Relaxed structures from a DFT study of these cases:
- W (Im-3m)
- pseudomorphic W on Rh(110)

They can include metastable forms and reference structures, such as a clean host or a free molecule. Learned potentials proposed many of the starting structures, and made any amorphous part.

Whole layers (Rh11W, net moment 1 μB), relaxed in r2SCAN+rVV10 with the first 3 atoms held:
12
Lattice="2.6787 0 0 0 3.7882 0 0 0 35.4" pbc="T T F"
Rh 0 0 2
Rh 1.339 1.894 3.339
Rh 0 0 4.679
Rh 1.339 1.894 6.03
Rh 0 0 7.342
Rh 1.339 1.894 8.677
Rh 0 0 10.025
Rh 1.339 1.894 11.361
Rh 0 0 12.707
Rh 1.339 1.894 14.079
Rh 0 0 15.52
W 1.339 1.894 16.63

Whole layers (Rh11W), relaxed in PBEsol with the first 3 atoms held:
12
Lattice="2.673 0 0 0 3.7802 0 0 0 35.3253" pbc="T T F"
Rh 0 0 1.996
Rh 1.337 1.89 3.332
Rh 0 0 4.669
Rh 1.337 1.89 6.013
Rh 0 0 7.323
Rh 1.337 1.89 8.656
Rh 0 0 9.999
Rh 1.337 1.89 11.334
Rh 0 0 12.676
Rh 1.337 1.89 14.041
Rh 0 0 15.475
W 1.337 1.89 16.593

Whole layers (Rh11W), relaxed in rev-vdW-DF2 with the first 3 atoms held:
12
Lattice="2.6953 0 0 0 3.8117 0 0 0 35.6195" pbc="T T F"
Rh 0 0 2.012
Rh 1.348 1.906 3.36
Rh 0 0 4.708
Rh 1.348 1.906 6.065
Rh 0 0 7.384
Rh 1.348 1.906 8.728
Rh 0 0 10.083
Rh 1.348 1.906 11.43
Rh 0 0 12.782
Rh 1.348 1.906 14.16
Rh 0 0 15.611
W 1.348 1.906 16.726

Whole layers (Rh11W), relaxed in RPBE with the first 3 atoms held:
12
Lattice="2.725 0 0 0 3.8538 0 0 0 36.0131" pbc="T T F"
Rh 0 0 2.035
Rh 1.363 1.927 3.397
Rh 0 0 4.76
Rh 1.363 1.927 6.134
Rh 0 0 7.466
Rh 1.363 1.927 8.823
Rh 0 0 10.196
Rh 1.363 1.927 11.556
Rh 0 0 12.92
Rh 1.363 1.927 14.325
Rh 0 0 15.8
W 1.363 1.927 16.891

Whole layers (Rh11W2, net moment 1 μB), relaxed in r2SCAN+rVV10 with the first 3 atoms held:
13
Lattice="2.6787 0 0 0 3.7882 0 0 0 35.4" pbc="T T F"
Rh 0 0 2
Rh 1.339 1.894 3.339
Rh 0 0 4.679
Rh 1.339 1.894 6.032
Rh 0 0 7.336
Rh 1.339 1.894 8.685
Rh 0 0 10.024
Rh 1.339 1.894 11.343
Rh 2.678 0 12.722
Rh 1.339 1.894 14.059
Rh 2.678 0 15.464
W 1.339 1.894 16.762
W 2.678 0 18.275

Whole layers (Rh11W2), relaxed in PBEsol with the first 3 atoms held:
13
Lattice="2.673 0 0 0 3.7802 0 0 0 35.3253" pbc="T T F"
Rh 0 0 1.996
Rh 1.337 1.89 3.332
Rh 0 0 4.669
Rh 1.337 1.89 6.015
Rh 0 0 7.319
Rh 1.336 1.89 8.663
Rh 2.671 0 10
Rh 1.333 1.89 11.318
Rh 2.669 0 12.692
Rh 1.331 1.89 14.025
Rh 2.668 0 15.428
W 1.332 1.89 16.718
W 2.668 0 18.222

Whole layers (Rh11W2), relaxed in rev-vdW-DF2 with the first 3 atoms held:
13
Lattice="2.6953 0 0 0 3.8117 0 0 0 35.6195" pbc="T T F"
Rh 0 0 2.012
Rh 1.348 1.906 3.36
Rh 0 0 4.708
Rh 1.347 1.906 6.067
Rh 2.695 0 7.38
Rh 1.347 1.906 8.735
Rh 2.694 0 10.083
Rh 1.347 1.906 11.412
Rh 2.695 0 12.798
Rh 1.347 1.906 14.144
Rh 2.695 0 15.561
W 1.347 1.906 16.855
W 2.694 0 18.365

Whole layers (Rh11W2), relaxed in RPBE with the first 3 atoms held:
13
Lattice="2.725 0 0 0 3.8538 0 0 0 36.0131" pbc="T T F"
Rh 0 0 2.035
Rh 1.363 1.927 3.397
Rh 0 0 4.76
Rh 1.362 1.927 6.136
Rh 2.725 0 7.46
Rh 1.362 1.927 8.831
Rh 2.725 0 10.194
Rh 1.362 1.927 11.537
Rh 2.725 0 12.94
Rh 1.362 1.927 14.303
Rh 2.724 0 15.739
W 1.362 1.927 17.038
W 2.724 0 18.545

Whole layers (Rh11W2, net moment 1.3 μB), relaxed in r2SCAN+rVV10 with the first 3 atoms held:
13
Lattice="2.6787 0 0 0 3.7882 0 0 0 35.4" pbc="T T F"
Rh 0 0 2
Rh 1.339 1.894 3.339
Rh 0 0 4.679
Rh 1.34 1.894 6.032
Rh 0.001 0 7.336
Rh 1.34 1.894 8.685
Rh 0.001 0 10.024
Rh 1.34 1.894 11.343
Rh 0.001 0 12.722
Rh 1.34 1.894 14.059
Rh 0.001 0 15.464
W 1.34 1.894 16.762
W 0.001 0 18.276

Whole layers (Rh11W2, net moment 1.1 μB), relaxed in r2SCAN+rVV10 with the first 3 atoms held:
13
Lattice="2.6787 0 0 0 3.7882 0 0 0 35.4" pbc="T T F"
Rh 0 0 2
Rh 1.339 1.894 3.339
Rh 0 0 4.679
Rh 1.339 1.894 6.033
Rh 0 0 7.338
Rh 1.339 1.894 8.684
Rh 0 0 10.03
Rh 1.339 1.894 11.341
Rh 0 0 12.713
Rh 1.339 1.894 14.045
Rh 0 0 15.492
W 1.339 1.894 16.705
W 1.339 0 18.394

Whole layers (Rh11W2, net moment 1 μB), relaxed in r2SCAN+rVV10 with the first 3 atoms held:
13
Lattice="2.6787 0 0 0 3.7882 0 0 0 35.4" pbc="T T F"
Rh 0 0 2
Rh 1.339 1.894 3.339
Rh 0 0 4.679
Rh 1.339 1.894 6.031
Rh 0 0 7.336
Rh 1.339 1.894 8.69
Rh 0 0 10.023
Rh 1.339 1.894 11.36
Rh 0 0 12.702
Rh 1.339 1.894 14.094
Rh 0 0 15.331
W 0 1.894 16.892
W 1.339 0 18.362

Whole layers (Rh11W2, net moment 1.2 μB), relaxed in r2SCAN+rVV10 with the first 3 atoms held:
13
Lattice="2.6787 0 0 0 3.7882 0 0 0 35.4" pbc="T T F"
Rh 0 0 2
Rh 1.339 1.894 3.339
Rh 0 0 4.679
Rh 1.339 1.894 6.031
Rh 0 0 7.333
Rh 1.339 1.894 8.692
Rh 0 0 10.023
Rh 1.339 1.894 11.357
Rh 0 0 12.714
Rh 1.339 1.894 14.071
Rh 0 0 15.333
W 0 1.894 16.904
W 0 0 18.571

Whole layers (Rh11W3, net moment 1.1 μB), relaxed in r2SCAN+rVV10 with the first 3 atoms held:
14
Lattice="2.6787 0 0 0 3.7882 0 0 0 35.4" pbc="T T F"
Rh 0 0 2
Rh 1.339 1.894 3.339
Rh 0 0 4.679
Rh 1.339 1.894 6.032
Rh 2.678 0 7.337
Rh 1.339 1.894 8.681
Rh 2.677 0 10.023
Rh 1.338 1.894 11.345
Rh 2.677 0 12.715
Rh 1.337 1.894 14.063
Rh 2.676 0 15.496
W 1.337 1.894 16.715
W 2.676 0 18.353
W 1.337 1.894 19.82

Whole layers (Rh11W3, net moment 1.1 μB), relaxed in r2SCAN+rVV10 with the first 3 atoms held:
14
Lattice="2.6787 0 0 0 3.7882 0 0 0 35.4" pbc="T T F"
Rh 0 0 2
Rh 1.339 1.894 3.339
Rh 0 0 4.679
Rh 1.339 1.894 6.031
Rh 2.678 0 7.337
Rh 1.339 1.894 8.681
Rh 0.001 0 10.023
Rh 1.34 1.894 11.344
Rh 2.677 3.788 12.715
Rh 1.341 1.894 14.062
Rh 2.668 3.788 15.495
W 1.339 1.894 16.714
W 2.653 3.788 18.358
W 1.601 1.894 19.806

Whole layers (Rh11W3), relaxed in PBEsol with the first 3 atoms held:
14
Lattice="2.673 0 0 0 3.7802 0 0 0 35.3253" pbc="T T F"
Rh 0 0 1.996
Rh 1.337 1.89 3.332
Rh 0 0 4.669
Rh 1.336 1.89 6.015
Rh 2.672 0 7.32
Rh 1.336 1.89 8.66
Rh 0 0 9.999
Rh 1.336 1.89 11.32
Rh 2.671 0.001 12.686
Rh 1.337 1.891 14.029
Rh 2.662 0.001 15.456
W 1.334 1.891 16.678
W 2.644 0 18.311
W 1.576 1.891 19.748

Whole layers (Rh11W3), relaxed in rev-vdW-DF2 with the first 3 atoms held:
14
Lattice="2.6953 0 0 0 3.8117 0 0 0 35.6195" pbc="T T F"
Rh 0 0 2.012
Rh 1.348 1.906 3.36
Rh 0 0 4.708
Rh 1.346 1.906 6.067
Rh 2.693 0 7.381
Rh 1.346 1.906 8.732
Rh 2.693 0 10.083
Rh 1.345 1.906 11.414
Rh 2.691 0 12.792
Rh 1.347 1.906 14.148
Rh 2.683 0 15.59
W 1.346 1.906 16.81
W 2.66 0 18.456
W 1.615 1.906 19.894

Whole layers (Rh11W3), relaxed in RPBE with the first 3 atoms held:
14
Lattice="2.725 0 0 0 3.8538 0 0 0 36.0131" pbc="T T F"
Rh 0 0 2.035
Rh 1.363 1.927 3.397
Rh 0 0 4.76
Rh 1.362 1.927 6.135
Rh 2.725 0 7.462
Rh 1.363 1.927 8.827
Rh 0.001 0 10.194
Rh 1.363 1.927 11.539
Rh 2.725 0 12.932
Rh 1.366 1.927 14.309
Rh 2.714 0 15.772
W 1.362 1.927 16.989
W 2.699 0 18.646
W 1.642 1.927 20.078

Whole layers (Rh11W3, net moment 1.1 μB), relaxed in r2SCAN+rVV10 with the first 3 atoms held:
14
Lattice="2.6787 0 0 0 3.7882 0 0 0 35.4" pbc="T T F"
Rh 0 0 2
Rh 1.339 1.894 3.339
Rh 0 0 4.679
Rh 1.339 1.894 6.032
Rh 0 0 7.338
Rh 1.339 1.894 8.679
Rh 0 0 10.026
Rh 1.339 1.894 11.341
Rh 0 0 12.711
Rh 1.339 1.894 14.05
Rh 0 0 15.522
W 1.339 1.894 16.665
W 1.339 0 18.422
W 1.339 1.894 20.056

Whole layers (Rh11W3, net moment 1.1 μB), relaxed in r2SCAN+rVV10 with the first 3 atoms held:
14
Lattice="2.6787 0 0 0 3.7882 0 0 0 35.4" pbc="T T F"
Rh 0 0 2
Rh 1.339 1.894 3.339
Rh 0 0 4.679
Rh 1.34 1.894 6.031
Rh 0 0 7.337
Rh 1.34 1.894 8.681
Rh 2.678 0 10.023
Rh 1.339 1.894 11.344
Rh 0.002 0 12.715
Rh 1.338 1.894 14.062
Rh 0.011 0 15.495
W 1.339 1.894 16.714
W 0.025 0 18.358
W 1.078 1.894 19.806

Whole layers (Rh11W3, net moment 1.3 μB), relaxed in r2SCAN+rVV10 with the first 3 atoms held:
14
Lattice="2.6787 0 0 0 3.7882 0 0 0 35.4" pbc="T T F"
Rh 0 0 2
Rh 1.339 1.894 3.339
Rh 0 0 4.679
Rh 1.339 1.894 6.031
Rh 0 0 7.338
Rh 1.339 1.894 8.692
Rh 0 0 10.025
Rh 1.339 1.894 11.361
Rh 0 0 12.705
Rh 1.339 1.894 14.084
Rh 0 0 15.334
W 0 1.894 16.857
W 1.339 0 18.273
W 1.339 1.894 19.901

Whole layers (Rh11W3, net moment 1.1 μB), relaxed in r2SCAN+rVV10 with the first 3 atoms held:
14
Lattice="2.6787 0 0 0 3.7882 0 0 0 35.4" pbc="T T F"
Rh 0 0 2
Rh 1.339 1.894 3.339
Rh 0 0 4.679
Rh 1.339 1.894 6.03
Rh 0 0 7.336
Rh 1.339 1.894 8.691
Rh 0 0 10.017
Rh 1.339 1.894 11.36
Rh 0 0 12.703
Rh 1.339 1.894 14.066
Rh 0 0 15.371
W 0 1.894 16.873
W 0 0 18.656
W 1.339 1.894 20.034

Whole layers (Rh11W3, net moment 1.3 μB), relaxed in r2SCAN+rVV10 with the first 3 atoms held:
14
Lattice="2.6787 0 0 0 3.7882 0 0 0 35.4" pbc="T T F"
Rh 0 0 2
Rh 1.339 1.894 3.339
Rh 0 0 4.679
Rh 1.339 1.894 6.03
Rh 0 0 7.339
Rh 1.339 1.894 8.692
Rh 0 0 10.018
Rh 1.339 1.894 11.362
Rh 0 0 12.7
Rh 1.339 1.894 14.06
Rh 0 0 15.372
W 0 1.894 16.898
W 0 0 18.655
W 0 1.894 20.295

Whole layers (Rh11W, net moment 1.2 μB), relaxed in r2SCAN+rVV10 with the first 3 atoms held:
12
Lattice="2.6787 0 0 0 3.7882 0 0 0 35.4" pbc="T T F"
Rh 0 0 2
Rh 1.339 1.894 3.339
Rh 0 0 4.679
Rh 1.339 1.894 6.027
Rh 0 0 7.339
Rh 1.339 1.894 8.684
Rh 0 0 10.021
Rh 1.339 1.894 11.384
Rh 0 0 12.724
Rh 1.339 1.894 14.097
W 0 0 15.399
Rh 1.339 1.894 16.731

Whole layers (Rh11W), relaxed in PBEsol with the first 3 atoms held:
12
Lattice="2.673 0 0 0 3.7802 0 0 0 35.3253" pbc="T T F"
Rh 0 0 1.996
Rh 1.337 1.89 3.332
Rh 0 0 4.669
Rh 1.337 1.89 6.011
Rh 0 0 7.32
Rh 1.337 1.89 8.662
Rh 0 0 9.996
Rh 1.337 1.89 11.356
Rh 0 0 12.692
Rh 1.337 1.89 14.058
W 0 0 15.37
Rh 1.337 1.89 16.686

Whole layers (Rh11W), relaxed in rev-vdW-DF2 with the first 3 atoms held:
12
Lattice="2.6953 0 0 0 3.8117 0 0 0 35.6195" pbc="T T F"
Rh 0 0 2.012
Rh 1.348 1.906 3.36
Rh 0 0 4.708
Rh 1.348 1.906 6.063
Rh 0 0 7.383
Rh 1.348 1.906 8.736
Rh 0 0 10.083
Rh 1.348 1.906 11.454
Rh 0 0 12.803
Rh 1.348 1.906 14.183
W 0 0 15.491
Rh 1.348 1.906 16.828

Whole layers (Rh11W), relaxed in RPBE with the first 3 atoms held:
12
Lattice="2.725 0 0 0 3.8538 0 0 0 36.0131" pbc="T T F"
Rh 0 0 2.035
Rh 1.363 1.927 3.397
Rh 0 0 4.76
Rh 1.363 1.927 6.132
Rh 0 0 7.463
Rh 1.363 1.927 8.831
Rh 0 0 10.193
Rh 1.363 1.927 11.577
Rh 0 0 12.943
Rh 1.363 1.927 14.343
W 0 0 15.646
Rh 1.363 1.927 17.002
